Relaxed surfaces of NaLiCu2Si4O12 (C2/m)

Miller indices refer to the conventional cell with roughly a = 5.3 Å, b = 8.8 Å, c = 9.7 Å, beta = 90.4°. A slab's termination, or an adsorbate's site, needn't be the most stable one. Unless it was free, the lattice is the bulk crystal's, which may come from another functional.

A (001) slab (8 Cu, 4 Li, 4 Na, 48 O and 16 Si atoms), relaxed in r2SCAN+U:
80
Lattice="5.3688 0 0 0 8.7222 0 0 0 34.1851" pbc="T T F"
Na 0.625 0 8.614
O 1.97 2.055 8.859
O 4.727 2.169 8.856
O 0.776 4.361 8.934
O 4.727 6.553 8.856
O 1.97 6.667 8.859
O 3.463 0 8.99
Si 3.373 1.536 9.525
Si 0.693 2.866 9.506
Si 0.693 5.856 9.506
Si 3.373 7.187 9.525
O 0.715 0 11.146
O 3.387 1.61 11.113
O 0.708 2.8 11.098
O 0.708 5.922 11.098
O 3.387 7.112 11.113
O 3.443 4.361 11.286
Cu 0.159 1.38 12.207
Li 0.111 4.361 12.235
Cu 0.159 7.342 12.207
Li 2.913 0 12.285
Cu 2.832 2.983 12.28
Cu 2.832 5.74 12.28
O 4.924 0 13.206
O 2.259 4.361 13.307
O 2.28 1.568 13.412
O 4.982 2.75 13.397
O 4.982 5.972 13.397
O 2.28 7.154 13.412
Si 2.301 1.516 14.998
Si 4.991 2.835 14.982
Si 4.991 5.887 14.982
Si 2.301 7.206 14.998
O 5.075 4.361 15.541
O 2.388 0 15.586
O 0.896 2.059 15.668
O 3.579 2.309 15.654
O 3.579 6.413 15.654
O 0.896 6.663 15.668
Na 2.947 4.361 17.025
Na 0.38 0 17.16
O 5.116 2.052 18.531
O 2.431 2.302 18.517
O 2.431 6.42 18.517
O 5.116 6.67 18.531
O 3.621 0 18.644
O 0.939 4.361 18.599
Si 3.705 1.526 19.203
Si 1.026 2.845 19.187
Si 1.026 5.877 19.187
Si 3.705 7.196 19.203
O 3.714 1.611 20.788
O 1.046 2.793 20.774
O 1.046 5.929 20.774
O 3.714 7.111 20.788
O 1.068 0 20.878
O 3.772 4.361 20.979
Cu 0.495 1.378 21.906
Li 0.414 4.361 21.9
Cu 0.495 7.344 21.906
Li 3.216 0 21.951
Cu 3.168 2.981 21.978
Cu 3.168 5.742 21.978
O 5.253 0 22.899
O 2.612 4.361 23.04
O 2.619 1.561 23.087
O 5.308 2.751 23.073
O 5.308 5.971 23.073
O 2.619 7.162 23.087
Si 2.634 1.495 24.679
Si 5.323 2.825 24.66
Si 5.323 5.897 24.66
Si 2.634 7.228 24.679
O 5.233 4.361 25.195
O 2.551 0 25.251
O 3.969 2.192 25.329
O 1.357 2.306 25.326
O 1.357 6.416 25.326
O 3.969 6.53 25.329
Na 2.702 4.361 25.572

A (001) slab (4 Cu, 2 Li, 2 Na, 24 O and 8 Si atoms), relaxed in r2SCAN+U with the first 20 atoms held:
40
Lattice="5.121 0 0 -2.3068 4.5721 0 0 0 32.7543" pbc="T T F"
Cu 4.029 0.861 12.251
Li 1.491 2.423 12.251
Cu -1.046 3.985 12.251
O 2.588 4.205 13.26
O 2.552 1.122 13.406
O -0.148 2.784 13.406
Si 2.503 1.168 14.992
Si -0.085 2.761 14.992
O 1.253 2.036 15.568
O 3.841 1.844 15.662
O -0.084 4.26 15.662
Na 0.168 0.274 17.093
O 3.235 0.859 18.523
O -0.69 3.276 18.523
O 1.898 3.084 18.617
Si 3.236 2.358 19.193
Si 0.648 3.951 19.193
O 3.299 2.335 20.779
O 0.599 3.997 20.779
O 0.563 0.915 20.925
Na 0.356 0.579 8.779
O 2.958 0.562 8.817
O -0.831 2.894 8.817
O 1.724 2.801 8.864
Si 3.028 2.067 9.519
Si 0.481 3.635 9.519
O 0.357 0.58 11.109
O 3.083 2.051 11.076
O 0.442 3.676 11.076
Cu 4.195 1.128 21.943
Cu -0.883 4.253 21.943
Li 1.654 2.688 21.988
O 2.722 4.422 22.907
O 2.697 1.299 23.044
O -0.055 2.993 23.044
Si 2.637 1.363 24.683
Si 0.029 2.968 24.683
O 1.434 2.33 25.105
O 3.986 2.019 25.277
O 0.007 4.468 25.277
